Relaxed structures from a DFT study of one Zn atom on free-standing pristine monolayer 1H-MoS2

They can include metastable forms and reference structures, such as a clean host or a free molecule. Learned potentials proposed many of the starting structures, and made any amorphous part.

A slab (Mo27S54Zn), relaxed in r2SCAN+rVV10:
82
Lattice="14.2758 8.2421 0 -14.2758 8.2421 0 0 0 17" pbc="T T F"
S -1.584 0.914 5.597
S 1.582 0.914 5.597
S -6.348 3.664 5.59
S -3.173 3.664 5.59
S -0.001 3.658 5.597
S 3.172 3.664 5.59
S 6.346 3.664 5.59
S -11.109 6.413 5.597
S -7.934 6.412 5.591
S -4.76 6.411 5.589
S -1.587 6.408 5.591
S 1.585 6.408 5.591
S 4.758 6.411 5.589
S 7.932 6.412 5.591
S 11.107 6.413 5.597
S -9.517 9.157 5.59
S -6.345 9.158 5.589
S -3.173 9.157 5.589
S -0.001 9.156 5.59
S 3.171 9.157 5.589
S 6.343 9.158 5.589
S 9.515 9.157 5.59
S -4.757 11.907 5.591
S -1.588 11.904 5.59
S 1.586 11.905 5.59
S 4.755 11.907 5.591
S -0.001 14.656 5.597
Mo -3.177 1.833 7.143
Mo 3.175 1.833 7.143
Mo -7.933 4.58 7.147
Mo -4.761 4.58 7.146
Mo -1.588 4.578 7.15
Mo 1.586 4.578 7.15
Mo 4.759 4.58 7.146
Mo 7.931 4.58 7.147
Mo -9.519 7.328 7.15
Mo -6.346 7.327 7.146
Mo -3.174 7.326 7.146
Mo -0.001 7.325 7.147
Mo 3.172 7.326 7.146
Mo 6.344 7.327 7.146
Mo 9.517 7.328 7.15
Mo -7.93 10.074 7.146
Mo -4.759 10.074 7.146
Mo -1.587 10.072 7.146
Mo 1.585 10.072 7.146
Mo 4.757 10.074 7.146
Mo 7.928 10.074 7.146
Mo -3.172 12.821 7.15
Mo -0.001 12.817 7.143
Mo 3.17 12.821 7.15
Mo -0.001 1.83 7.159
Mo -12.692 7.327 7.159
Mo 12.69 7.327 7.159
S -1.595 0.92 8.709
S 1.593 0.92 8.709
S -6.347 3.664 8.702
S -3.177 3.664 8.704
S -0.001 3.666 8.711
S 3.175 3.664 8.704
S 6.345 3.664 8.702
S -11.102 6.409 8.711
S -7.931 6.411 8.704
S -4.76 6.411 8.703
S -1.588 6.411 8.704
S 1.586 6.411 8.704
S 4.758 6.411 8.703
S 7.929 6.411 8.704
S 11.1 6.409 8.711
S -9.516 9.161 8.704
S -6.345 9.158 8.703
S -3.173 9.157 8.703
S -0.001 9.157 8.702
S 3.171 9.157 8.703
S 6.343 9.158 8.703
S 9.514 9.161 8.704
S -4.759 11.904 8.704
S -1.586 11.902 8.704
S 1.584 11.902 8.704
S 4.757 11.904 8.704
S -0.001 14.643 8.709
Zn -0.004 16.48 11.411

A slab (Mo27S54Zn), relaxed in r2SCAN+rVV10:
82
Lattice="14.2758 8.2421 0 -14.2758 8.2421 0 0 0 17" pbc="T T F"
S -1.587 0.918 5.603
S 1.587 0.918 5.603
S -6.346 3.668 5.602
S -3.173 3.667 5.601
S 0 3.665 5.602
S 3.172 3.667 5.601
S 6.345 3.668 5.601
S -11.103 6.415 5.604
S -7.931 6.415 5.602
S -4.758 6.415 5.602
S -1.586 6.414 5.602
S 1.586 6.414 5.602
S 4.758 6.415 5.602
S 7.93 6.415 5.602
S 11.103 6.415 5.604
S -9.516 9.162 5.602
S -6.343 9.163 5.602
S -3.17 9.163 5.604
S 0 9.162 5.604
S 3.17 9.163 5.604
S 6.343 9.163 5.602
S 9.516 9.162 5.602
S -4.757 11.911 5.603
S -1.582 11.912 5.609
S 1.582 11.912 5.609
S 4.757 11.911 5.603
S 0 14.652 5.609
Mo -3.173 1.836 7.158
Mo 0 1.834 7.159
Mo 3.173 1.835 7.158
Mo -7.931 4.584 7.159
Mo -4.759 4.583 7.158
Mo -1.586 4.582 7.158
Mo 1.586 4.582 7.158
Mo 4.758 4.583 7.158
Mo 7.931 4.584 7.159
Mo -12.688 7.33 7.16
Mo -9.516 7.332 7.159
Mo -6.344 7.331 7.158
Mo -3.172 7.33 7.159
Mo 0 7.328 7.159
Mo 3.172 7.33 7.159
Mo 6.344 7.331 7.158
Mo 9.515 7.332 7.159
Mo 12.688 7.33 7.16
Mo -7.93 10.079 7.158
Mo -4.758 10.079 7.16
Mo -1.585 10.076 7.161
Mo 1.585 10.076 7.161
Mo 4.757 10.079 7.16
Mo 7.93 10.079 7.158
Mo -3.173 12.827 7.161
Mo 0 12.825 7.173
Mo 3.173 12.827 7.161
S -1.587 0.921 8.716
S 1.587 0.921 8.716
S -6.345 3.668 8.715
S -3.173 3.667 8.715
S 0 3.666 8.715
S 3.173 3.667 8.714
S 6.345 3.668 8.715
S -11.1 6.417 8.719
S -7.93 6.416 8.715
S -4.759 6.414 8.715
S -1.586 6.413 8.715
S 1.586 6.412 8.715
S 4.758 6.414 8.715
S 7.929 6.416 8.715
S 11.1 6.417 8.719
S -9.516 9.163 8.715
S -6.344 9.163 8.715
S -3.173 9.161 8.717
S 0 9.158 8.719
S 3.173 9.161 8.717
S 6.344 9.162 8.715
S 9.515 9.163 8.715
S -4.76 11.91 8.717
S -1.591 11.906 8.723
S 1.591 11.906 8.723
S 4.76 11.91 8.717
S 0 14.663 8.722
Zn -0.001 12.833 11.399

A slab (Mo27S54Zn), relaxed in r2SCAN+rVV10:
82
Lattice="14.2758 8.2421 0 -14.2758 8.2421 0 0 0 17" pbc="T T F"
S -0.001 3.649 5.622
S -3.173 3.653 5.617
S 3.172 3.654 5.617
S -7.933 6.402 5.615
S -4.76 6.401 5.615
S -1.587 6.399 5.616
S 1.586 6.399 5.616
S 4.759 6.401 5.615
S 7.932 6.402 5.615
S -9.52 9.15 5.616
S -6.346 9.149 5.614
S -3.173 9.148 5.614
S -0.001 9.146 5.615
S 3.172 9.148 5.614
S 6.345 9.149 5.614
S 9.518 9.15 5.616
S -12.695 9.151 5.622
S 12.693 9.151 5.622
S -7.931 11.896 5.615
S -4.759 11.896 5.614
S -1.587 11.895 5.615
S 1.585 11.895 5.615
S 4.757 11.896 5.614
S 7.93 11.896 5.615
S -3.171 14.644 5.616
S -0.001 14.643 5.617
S 3.169 14.644 5.616
Mo -0.001 1.822 7.187
Mo -4.761 4.57 7.172
Mo -1.589 4.569 7.174
Mo 1.588 4.569 7.174
Mo 4.76 4.57 7.172
Mo -9.519 7.317 7.172
Mo -6.346 7.317 7.171
Mo -3.174 7.317 7.171
Mo -0.001 7.315 7.172
Mo 3.172 7.317 7.171
Mo 6.345 7.317 7.171
Mo 9.518 7.317 7.172
Mo -11.104 10.066 7.174
Mo -7.931 10.065 7.172
Mo -4.759 10.064 7.171
Mo -1.587 10.063 7.171
Mo 1.585 10.063 7.171
Mo 4.758 10.064 7.171
Mo 7.93 10.065 7.172
Mo 11.102 10.066 7.174
Mo -6.345 12.812 7.171
Mo -3.173 12.811 7.172
Mo -0.001 12.809 7.172
Mo 3.171 12.811 7.172
Mo 6.343 12.812 7.171
Mo -1.586 15.557 7.174
Mo 1.584 15.557 7.174
S -3.177 3.656 8.732
S -0.001 3.66 8.736
S 3.176 3.656 8.732
S -7.932 6.401 8.728
S -4.761 6.402 8.728
S -1.588 6.402 8.729
S 1.586 6.402 8.729
S 4.759 6.402 8.728
S 7.931 6.401 8.728
S -12.685 9.145 8.736
S -9.516 9.149 8.729
S -6.345 9.149 8.728
S -3.174 9.148 8.727
S -0.001 9.148 8.727
S 3.172 9.148 8.727
S 6.344 9.149 8.727
S 9.515 9.149 8.729
S 12.683 9.145 8.736
S -7.93 11.897 8.728
S -4.759 11.895 8.728
S -1.587 11.894 8.728
S 1.585 11.894 8.728
S 4.758 11.895 8.727
S 7.928 11.897 8.728
S -3.174 14.642 8.73
S -0.001 14.638 8.732
S 3.172 14.641 8.73
Zn -0.002 1.818 11.386

A slab (Mo27S54Zn), relaxed in r2SCAN+rVV10:
82
Lattice="14.2758 8.2421 0 -14.2758 8.2421 0 0 0 17" pbc="T T F"
Zn -0.006 1.824 5.61
S -6.346 3.665 8.275
S -3.177 3.667 8.271
S 0 3.671 8.267
S 3.176 3.667 8.272
S 6.345 3.666 8.276
S -11.103 6.411 8.275
S -7.932 6.412 8.275
S -4.761 6.413 8.274
S -1.587 6.414 8.272
S 1.587 6.415 8.273
S 4.76 6.413 8.276
S 7.93 6.413 8.277
S 11.101 6.411 8.275
S -12.684 9.158 8.269
S -9.516 9.16 8.274
S -6.346 9.16 8.275
S -3.174 9.16 8.274
S -0.001 9.16 8.274
S 3.173 9.16 8.275
S 6.344 9.16 8.276
S 9.515 9.159 8.275
S 12.683 9.157 8.269
S -4.76 11.907 8.276
S -1.587 11.906 8.275
S 1.586 11.906 8.275
S 4.758 11.907 8.276
S -0.001 14.65 8.272
Mo -3.174 1.836 9.83
Mo -0.001 1.835 9.817
Mo 3.173 1.836 9.831
Mo -7.931 4.581 9.832
Mo -4.76 4.582 9.831
Mo -1.589 4.581 9.829
Mo 1.587 4.581 9.829
Mo 4.76 4.582 9.832
Mo 7.931 4.581 9.833
Mo -12.691 7.327 9.83
Mo -9.518 7.329 9.831
Mo -6.345 7.329 9.831
Mo -3.173 7.329 9.83
Mo -0.001 7.328 9.829
Mo 3.173 7.329 9.831
Mo 6.345 7.329 9.833
Mo 9.517 7.328 9.832
Mo 12.69 7.327 9.83
Mo -7.931 10.076 9.832
Mo -4.76 10.075 9.832
Mo -1.587 10.075 9.831
Mo 1.586 10.075 9.832
Mo 4.759 10.076 9.832
Mo 7.93 10.076 9.832
Mo -3.173 12.822 9.832
Mo -0.001 12.821 9.832
Mo 3.172 12.822 9.832
S -1.583 0.921 11.381
S 1.581 0.92 11.382
S -6.345 3.666 11.389
S -3.172 3.665 11.386
S -0.001 3.662 11.381
S 3.171 3.665 11.386
S 6.344 3.666 11.389
S -11.105 6.413 11.387
S -7.932 6.413 11.388
S -4.759 6.413 11.388
S -1.587 6.411 11.386
S 1.586 6.411 11.386
S 4.758 6.413 11.389
S 7.931 6.413 11.39
S 11.104 6.412 11.388
S -9.519 9.161 11.388
S -6.346 9.16 11.388
S -3.173 9.159 11.388
S -0.001 9.159 11.387
S 3.172 9.16 11.388
S 6.345 9.161 11.39
S 9.518 9.161 11.388
S -4.759 11.907 11.389
S -1.587 11.906 11.388
S 1.586 11.907 11.388
S 4.758 11.908 11.389
S 0 14.655 11.387
